Relaxed surfaces of LaScO3 (Pnma)

Miller indices refer to the conventional cell with roughly a = 5.8 Å, b = 8.1 Å, c = 5.7 Å. A slab's termination, or an adsorbate's site, needn't be the most stable one. Unless it was free, the lattice is the bulk crystal's, which may come from another functional.

A (121) slab (24 La, 72 O and 24 Sc atoms), relaxed in r2SCAN with the first 42 atoms held:
120
Lattice="8.1133 0 0 -0.1644 11.4619 0 0 0 32.4545" pbc="T T F"
O 6.73 0.175 13.173
O 1.547 5.527 13.551
O 6.537 3.149 13.661
O 5.715 8.881 13.661
O 1.73 11.074 13.734
O 4.172 1.379 14.234
La 3.919 10.169 14.638
La 7.889 10.106 14.701
Sc 2.152 1.416 14.795
Sc 6.208 1.416 14.795
O 4.106 6.586 14.757
Sc 2.069 7.147 14.795
Sc 6.126 7.147 14.795
O 0.033 7.707 14.832
La 4.363 4.187 14.888
La 0.22 4.124 14.951
O 0.131 1.453 15.355
O 2.409 3.219 15.855
O 6.537 5.413 15.928
O 5.715 11.144 15.928
O 2.592 8.767 16.038
O 5.686 2.657 16.416
O 2.563 0.279 16.527
O 1.74 6.01 16.526
O 5.869 8.204 16.6
O 0.033 9.971 17.099
La -0.055 7.299 17.503
O 0.131 3.716 17.622
La 3.914 7.236 17.566
Sc 2.152 4.276 17.66
Sc 6.208 4.276 17.66
O 4.172 4.837 17.698
Sc 2.069 10.007 17.66
Sc 6.126 10.007 17.66
La 0.389 1.317 17.754
La 4.358 1.254 17.817
O 4.106 10.044 18.22
O 6.548 0.349 18.72
O 2.563 2.542 18.794
O 1.74 8.274 18.793
O 6.73 5.896 18.904
O 1.547 11.248 19.282
O 5.94 3.352 8.118
O 1.837 5.157 8.202
O 6.077 9.136 8.198
O 1.778 10.93 8.171
O 4.041 6.94 8.638
La 4.044 4.437 8.949
La 7.976 4.324 9.014
O 4.172 0.961 9.124
Sc 2.067 1.199 9.093
Sc 6.11 1.614 9.117
Sc 2.072 6.954 9.124
Sc 5.965 7.361 9.138
La 4.081 10.034 9.117
O 0.107 1.913 9.169
La 0.018 9.859 9.196
O -0.027 7.223 9.374
O 2.241 8.857 10.118
O 5.865 5.463 10.169
O 6.41 11.234 10.204
O 2.617 3.031 10.285
O 5.535 8.376 10.786
O 1.794 0.298 10.858
O 5.887 2.518 10.885
O 2.314 6.051 10.888
O 0.058 4.209 11.388
La 3.914 1.516 11.824
La 8.072 1.567 11.779
Sc 2.082 4.258 11.929
Sc 6.157 4.319 11.933
O -0.03 9.446 11.867
Sc 1.993 9.98 11.915
Sc 6.044 10.052 11.907
O 4.006 10.566 11.913
La 0.216 7.064 11.987
La 4.181 7.006 12.119
O 4.127 4.368 12.459
O 6.41 6.095 12.996
O 1.767 2.553 13.07
O 2.396 8.291 13.077
O 5.881 3.133 19.377
O 6.51 8.87 19.385
O 1.867 5.328 19.459
O 4.151 7.056 19.995
La 4.096 4.417 20.335
O 4.272 0.858 20.541
Sc 2.234 1.371 20.548
Sc 6.285 1.443 20.54
La -0.052 4.359 20.467
Sc 2.121 7.104 20.521
Sc 6.196 7.165 20.525
O 0.195 1.977 20.588
La 4.364 9.907 20.63
La 0.206 9.856 20.676
O 0.107 7.214 21.066
O 5.964 5.372 21.567
O 2.391 8.905 21.57
O 6.484 11.125 21.597
O 2.743 3.047 21.668
O 5.66 8.393 22.17
O 1.867 0.189 22.251
O 6.036 2.566 22.336
O 2.413 5.961 22.285
O 0.192 4.2 23.08
La 4.197 1.389 23.338
La 0.147 1.564 23.259
Sc 2.313 4.062 23.316
Sc 6.205 4.469 23.331
O 0.057 9.51 23.285
Sc 2.167 9.81 23.338
O 4.106 10.463 23.331
La 0.302 7.099 23.44
Sc 6.211 10.224 23.361
La 4.233 6.986 23.505
O 4.237 4.483 23.816
O 6.5 0.494 24.284
O 2.201 2.287 24.257
O 6.441 6.266 24.253
O 2.338 8.072 24.337
